Relaxed point defects in PbBe3O4 (P-62c)

Each is one defect in a periodic cell, named by the atoms that it adds and removes. Nearby atoms may have rearranged, and its site needn't be the most stable one. Unless it was free, the lattice is the bulk crystal's, which may come from another functional.

Pb in place of one O atom (Be42O55Pb15, charge +3, atomic moments summing to 0.6 μB), relaxed in r2SCAN:
112
Lattice="-2.2992 3.9824 9.0386 6.8977 -3.9824 9.0386 2.2992 11.9472 0" pbc="T T T"
Be 2.292 11.888 0.026
Pb 0.7 4.51 2.247
O 2.304 6.48 2.239
Pb 2.44 9.415 2.286
Be 2.338 6.58 3.902
Be 4.61 10.599 3.927
O 3.806 1.279 4.426
Be 0.003 2.589 4.42
O 1.54 10.569 4.382
O -0.75 3.937 4.464
O 1.547 5.253 4.511
O 3.847 6.591 4.469
Be 4.603 7.924 4.482
O 3.828 9.251 4.467
Be 2.306 11.897 4.504
O 1.532 13.225 4.519
O 1.535 -0.044 4.567
O 1.534 2.61 4.609
Be 2.329 3.931 4.625
O 3.845 3.936 4.583
O 1.542 7.89 4.57
Be 0.015 7.961 4.744
Be 2.309 9.26 5.131
Be 2.305 1.257 5.194
Be 0.02 5.259 5.152
Be 4.606 5.287 5.164
O 2.28 9.344 6.738
O 2.401 1.254 6.805
Pb 4.549 2.594 6.806
O 0.072 5.195 6.762
O 4.56 5.381 6.774
Pb 2.328 6.598 6.758
Pb 6.871 6.637 6.755
O 6.912 9.259 6.753
Pb 0.044 10.611 6.764
Pb 4.602 10.587 6.799
Pb -0.03 2.621 7.036
Be 2.326 1.258 8.422
Be 6.878 1.296 8.405
Be 0.007 5.263 8.369
Be 4.588 5.284 8.38
Be 2.302 9.27 8.364
Be 6.884 9.256 8.385
Be -0.018 13.239 8.438
Be 6.9 3.981 8.794
O 6.141 5.295 8.938
O -0.77 6.595 8.941
Be 0.022 7.92 8.906
O 6.111 2.651 8.997
O -0.766 3.919 8.99
Be 2.295 3.944 9.038
O 3.819 3.94 8.97
O 1.54 7.919 8.954
Be 4.591 7.934 9.015
O 6.127 7.942 9.019
O -0.763 9.241 8.996
O 3.823 9.256 8.997
O 1.544 10.578 9.046
O 6.132 10.575 9.02
O 6.13 -2.71 9.058
Be 6.899 -1.394 9.141
Be 4.598 -0.049 9.087
O 6.144 -0.048 9.108
O 3.832 1.278 9.079
O 1.526 2.603 9.05
O 1.501 5.262 9.121
O 3.828 6.595 9.104
Be 2.31 11.903 9.065
O 3.842 11.903 9.068
O 1.536 13.24 9.097
O 8.434 6.58 9.179
Be 4.537 2.619 9.642
Be 2.263 6.632 9.641
Be 0.032 10.566 9.615
Be 4.606 10.556 9.646
Be 0.017 2.631 9.719
Be 6.855 6.603 9.668
Pb 2.321 1.241 11.295
O 4.517 2.643 11.285
O -0.034 2.709 11.317
Pb 6.773 3.353 11.278
Pb 0.133 5.265 11.325
Pb 4.417 5.502 11.284
O 2.243 6.652 11.298
O 6.652 6.698 11.305
Pb 6.764 9.18 11.304
Pb 2.33 9.271 11.29
O 4.63 10.463 11.29
Be 4.536 2.609 12.884
Be 6.854 6.606 12.933
Be 4.607 10.56 12.937
Be 2.278 6.635 12.955
Be 4.601 -0.047 13.514
O 3.831 1.287 13.531
O 1.537 2.604 13.528
Be 2.285 3.936 13.537
O 3.838 6.593 13.506
O 3.839 11.905 13.511
O 6.108 2.641 13.632
O 3.823 3.929 13.599
Be 4.597 7.935 13.592
O 6.135 7.946 13.602
O 3.833 9.259 13.589
O 6.133 10.583 13.556
O 6.148 5.295 13.685
Be 2.27 1.274 14.169
Be 4.585 5.293 14.219
Be 6.887 9.282 14.224
Pb 4.507 2.632 15.571
O 4.511 5.249 15.834
O 6.92 9.326 15.856
O 6.127 7.895 18.011

Pb in place of one O atom (Be42O55Pb15, charge +1, atomic moments summing to 0.5 μB), relaxed in r2SCAN:
112
Lattice="-2.2992 3.9824 9.0386 6.8977 -3.9824 9.0386 2.2992 11.9472 0" pbc="T T T"
Be 2.293 11.892 0.006
O 2.53 6.677 2.245
Pb 2.276 9.305 2.295
Be 2.377 6.594 3.899
Be 4.602 10.611 3.897
O 3.806 1.299 4.442
Be 0.024 2.559 4.507
O 3.84 3.957 4.518
O 1.548 5.3 4.506
O 1.543 7.91 4.548
Be 4.604 7.94 4.5
O 3.83 9.264 4.458
O 1.537 10.569 4.473
Be 2.309 11.886 4.548
O 1.538 -0.033 4.579
Be 2.309 3.974 4.552
O 3.847 6.613 4.58
Be 0.004 7.976 4.596
O 1.535 13.209 4.608
O 1.548 2.631 4.682
O -0.761 3.916 4.685
Be 4.618 5.282 5.149
Be 2.315 9.256 5.143
Be 2.319 1.273 5.213
Be 0.061 5.279 5.182
Pb 2.323 6.628 6.743
O 6.903 9.264 6.738
O 2.42 1.221 6.817
Pb 4.583 2.659 6.772
O 0.11 5.249 6.79
O 4.637 5.267 6.766
Pb 6.884 6.604 6.795
O 2.338 9.224 6.753
Pb -0.015 10.585 6.773
Pb 4.613 10.592 6.767
Pb -0.021 2.648 7.077
Be 2.33 1.266 8.418
Be 6.918 1.33 8.365
Be 0.028 5.3 8.384
Be 4.587 5.284 8.378
Be 6.883 9.248 8.358
Be 2.312 9.258 8.373
Be -0.023 13.246 8.438
O 6.131 -0.06 8.854
O 3.806 3.945 8.948
Be 6.887 3.996 8.933
O -0.76 6.622 8.928
O 6.131 -2.714 8.973
Be 4.582 -0.042 9.01
O 1.522 2.613 9.035
O 6.083 2.652 8.96
O -0.766 3.939 8.998
Be 2.285 3.957 9.048
O 6.123 5.312 8.992
O 3.823 6.6 9.045
O 1.531 7.943 9.03
Be 4.595 7.933 9.02
O 6.128 7.937 8.989
Be 0 7.968 9.007
O -0.761 9.296 9.009
O 3.829 9.261 9.038
O 1.552 10.593 8.962
O 6.125 10.575 8.999
Be 2.306 11.916 9.048
Be 6.911 -1.411 9.068
O 3.826 1.283 9.101
O 1.499 5.271 9.132
O 8.425 6.595 9.113
O 3.837 11.916 9.057
O 1.531 13.253 9.107
Be 4.518 2.644 9.639
Be 0.075 10.588 9.625
Be 4.596 10.577 9.649
Be 2.288 6.621 9.665
Be 6.88 6.634 9.682
Be 0.002 2.641 9.757
Pb 6.68 -0.111 11.3
Pb 2.323 1.26 11.284
O 0.018 2.749 11.323
O 4.421 2.749 11.28
Pb 6.929 2.717 11.276
Pb 0.113 5.294 11.334
Pb 4.637 5.373 11.276
O 2.257 6.637 11.291
O 6.784 6.64 11.303
Pb 2.296 9.232 11.274
Pb 6.799 9.363 11.31
O 4.657 10.57 11.288
Be 4.515 2.646 12.867
Be 2.3 6.627 12.913
Be 6.884 6.632 12.926
Be 4.595 10.584 12.932
O 3.834 1.301 13.528
Be 2.275 3.957 13.546
O 3.833 6.613 13.51
O 3.838 9.269 13.547
O 3.838 11.919 13.52
Be 4.587 -0.044 13.573
O 1.53 2.623 13.559
O 6.092 2.64 13.634
O 3.815 3.949 13.629
O 6.13 5.304 13.587
Be 4.604 7.944 13.561
O 6.137 7.941 13.621
O 6.132 10.58 13.561
Be 2.266 1.286 14.168
Be 4.602 5.33 14.19
Be 6.887 9.266 14.25
Pb 4.546 2.643 15.535
O 4.636 5.362 15.794
O 6.885 9.341 15.866
O 6.129 7.915 18.025

Pb in place of one O atom (Be42O55Pb15, charge -1, atomic moments summing to 0.4 μB), loosely relaxed in r2SCAN:
112
Lattice="-2.2992 3.9824 9.0386 6.8977 -3.9824 9.0386 2.2992 11.9472 0" pbc="T T T"
O 1.532 7.975 0.056
Pb 0.234 4.696 2.254
O 2.44 6.66 2.255
Pb 2.287 9.362 2.293
Be 2.316 6.652 3.851
Be 4.616 10.631 3.914
O 3.855 1.352 4.517
Be 0.042 2.678 4.492
Be 2.334 4.006 4.515
O 3.864 4.006 4.465
O 1.558 5.332 4.537
Be 0.02 7.954 4.484
O 1.549 7.974 4.467
Be 4.598 7.98 4.53
O 3.841 9.311 4.546
O 1.552 10.615 4.533
Be 2.343 11.933 4.549
O 1.579 0.015 4.581
O 3.841 6.652 4.556
O 1.566 2.678 4.691
O -0.754 3.98 4.683
O 1.582 13.284 4.763
Be 4.615 5.324 5.142
Be 2.355 1.33 5.227
Be 0.049 5.328 5.175
Be 2.305 9.282 5.16
O 6.879 9.34 6.73
O 2.423 1.303 6.832
Pb 4.637 2.688 6.805
O 0.096 5.303 6.783
O 4.592 5.254 6.751
Pb 2.319 6.629 6.752
Pb 6.923 6.617 6.753
O 2.239 9.234 6.772
Pb 0.008 10.583 6.802
Pb 4.633 10.633 6.786
Pb 0.015 2.682 7.071
Be 6.893 9.31 8.347
Be 2.353 1.321 8.428
Be 6.911 1.366 8.361
Be 0.042 5.343 8.376
Be 4.603 5.295 8.363
Be 2.305 9.299 8.387
Be -0.037 13.263 8.434
O 6.181 -2.641 8.823
O 6.137 0.001 8.865
O 3.828 6.636 8.949
O -0.743 6.663 8.918
Be 4.589 7.96 8.949
O 1.534 2.665 9.036
O 6.116 2.655 8.955
O -0.729 3.977 9.012
Be 2.315 4 9.037
O 3.837 3.975 8.99
Be 6.896 3.964 9.045
O 1.544 5.326 9.043
O 6.134 5.299 8.984
O 8.437 6.637 9.05
O 6.153 7.937 8.955
Be 0.023 7.995 9.047
O -0.753 9.321 8.995
O 3.853 9.319 8.973
O 1.533 10.632 8.991
O 6.109 10.62 8.975
Be 2.297 11.952 9.028
O 3.824 11.978 8.994
O 1.536 13.294 9.047
Be 6.929 -1.297 9.063
Be 4.602 -0.018 9.055
O 3.842 1.314 9.131
Be -2.277 3.972 9.061
O 1.553 7.984 9.075
Be 6.924 6.568 9.641
Be 4.578 10.696 9.633
Be 4.641 2.654 9.689
Be 2.322 6.646 9.673
Be 0.003 10.642 9.701
Be 0.014 2.656 9.755
Pb 6.195 -2.484 11.308
Pb 2.356 1.347 11.295
O 0.032 2.66 11.328
O 4.546 2.805 11.272
Pb 0.05 5.261 11.34
Pb 4.589 5.298 11.263
O 6.87 6.417 11.297
O 2.375 6.627 11.288
Pb 5.765 8.693 11.287
Pb 2.202 9.239 11.28
O 4.515 10.823 11.286
Be 4.656 2.651 12.814
Be 2.333 6.651 12.906
Be 4.584 10.7 12.94
Be 6.933 6.573 12.956
Be 4.608 -0.022 13.543
O 3.851 1.329 13.495
O 1.547 2.676 13.559
O 6.131 2.653 13.593
Be 2.31 4.002 13.551
O 3.851 3.984 13.583
O 6.147 5.293 13.577
O 3.837 6.647 13.598
O 6.157 7.929 13.626
Be 4.596 7.968 13.618
O 3.863 9.327 13.593
O 6.116 10.621 13.609
O 3.83 11.981 13.574
Be 2.282 1.344 14.17
Be 4.626 5.344 14.184
Be 6.884 9.296 14.248
Pb 4.615 2.7 15.5
O 4.66 5.335 15.785
O 6.807 9.307 15.868

Pb in place of one O atom (Be42O55Pb15, charge -3, atomic moments summing to 0.5 μB), relaxed in r2SCAN:
112
Lattice="-2.2992 3.9824 9.0386 6.8977 -3.9824 9.0386 2.2992 11.9472 0" pbc="T T T"
Pb 0.92 0.072 1.812
Pb 2.372 2.483 2.3
O -0.139 2.789 2.26
O 2.38 6.602 2.253
Pb 1.81 9.072 2.276
Be 2.356 6.606 3.879
Be 4.649 10.537 3.922
Be -0.026 2.669 4.009
O 3.864 1.349 4.455
O 3.884 3.95 4.527
O 1.588 5.312 4.527
O 3.876 6.608 4.52
Be 0.022 7.947 4.487
Be 4.623 7.95 4.509
O 1.508 10.596 4.542
Be 2.314 11.928 4.454
O 1.524 13.268 4.514
O 1.561 -0.08 4.619
O 1.529 2.647 4.581
O -0.745 4.018 4.6
Be 2.332 3.975 4.556
O 1.574 7.924 4.563
O 3.864 9.265 4.602
Be 2.312 1.297 5.148
Be 0.086 5.36 5.136
Be 4.657 5.275 5.163
Be 2.324 9.296 5.163
Pb 4.607 2.611 6.748
Pb 2.455 6.686 6.722
Pb 4.574 10.687 6.737
O 2.504 1.217 6.769
O 4.597 5.216 6.763
O 0.202 5.51 6.774
O 2.3 9.271 6.782
O 6.776 9.303 6.776
Pb -0.037 10.582 6.76
Pb -0.524 3.068 7.031
Be 0.193 5.614 8.332
Be 2.299 1.318 8.358
Be 6.873 1.318 8.362
Be 4.606 5.279 8.369
Be 2.299 9.273 8.386
Be 6.785 9.33 8.404
Be -0.044 13.204 8.411
O 3.851 6.635 8.923
O 8.318 6.595 8.931
O 6.042 -2.62 9.035
Be 4.57 0.008 9.017
O 6.093 0.029 9
O 1.53 2.624 9.034
O 6.096 2.641 9.044
O 6.1 5.297 9.045
O -0.818 6.67 8.952
O 1.535 7.926 8.989
Be -0.01 8.006 9.028
Be 4.582 7.971 9.016
O 6.101 7.981 9.018
O -0.787 9.307 9.021
O 1.514 10.577 9.006
O 6.083 10.642 9.028
Be 2.269 11.898 9.001
O 3.795 11.95 9.031
O 1.496 13.222 9.037
O 3.805 1.327 9.068
Be 2.268 3.97 9.068
O 3.807 3.977 9.068
Be 6.865 3.963 9.086
O 1.549 5.33 9.053
O 3.8 9.281 9.074
Be 6.795 -1.252 9.635
Be 2.409 6.622 9.64
Be 6.814 6.655 9.633
Be 4.572 2.64 9.669
Be 0.013 10.591 9.658
Be 4.569 10.613 9.673
Be 0.192 2.26 9.777
Pb 2.431 1.221 11.322
Pb 6.917 1.44 11.274
O 0.207 2.368 11.339
O 4.59 2.585 11.306
Pb 4.721 5.21 11.303
O 2.62 6.678 11.267
O 6.762 6.727 11.293
Pb 2.248 9.215 11.297
Pb 6.974 9.237 11.323
O 4.582 10.644 11.29
Be 4.609 2.656 12.937
Be 2.419 6.61 12.918
Be 6.876 6.648 12.949
Be 4.606 10.596 12.899
O 6.154 2.637 13.528
Be 2.314 3.995 13.518
O 3.853 3.99 13.513
O 3.856 9.278 13.527
O 3.855 11.948 13.521
Be 4.611 -0.005 13.637
O 3.821 1.322 13.559
O 1.554 2.662 13.599
O 6.154 5.299 13.59
O 3.878 6.626 13.593
Be 4.618 7.956 13.561
O 6.145 7.954 13.574
O 6.153 10.602 13.554
Be 2.258 1.336 14.192
Be 4.611 5.278 14.224
Be 6.926 9.251 14.201
Pb 4.591 2.166 15.83
O 4.605 5.432 15.815
O 6.838 9.17 15.82
Pb 4.789 10.7 15.79
Be 6.717 11.942 17.647
O 6.111 7.916 18.058
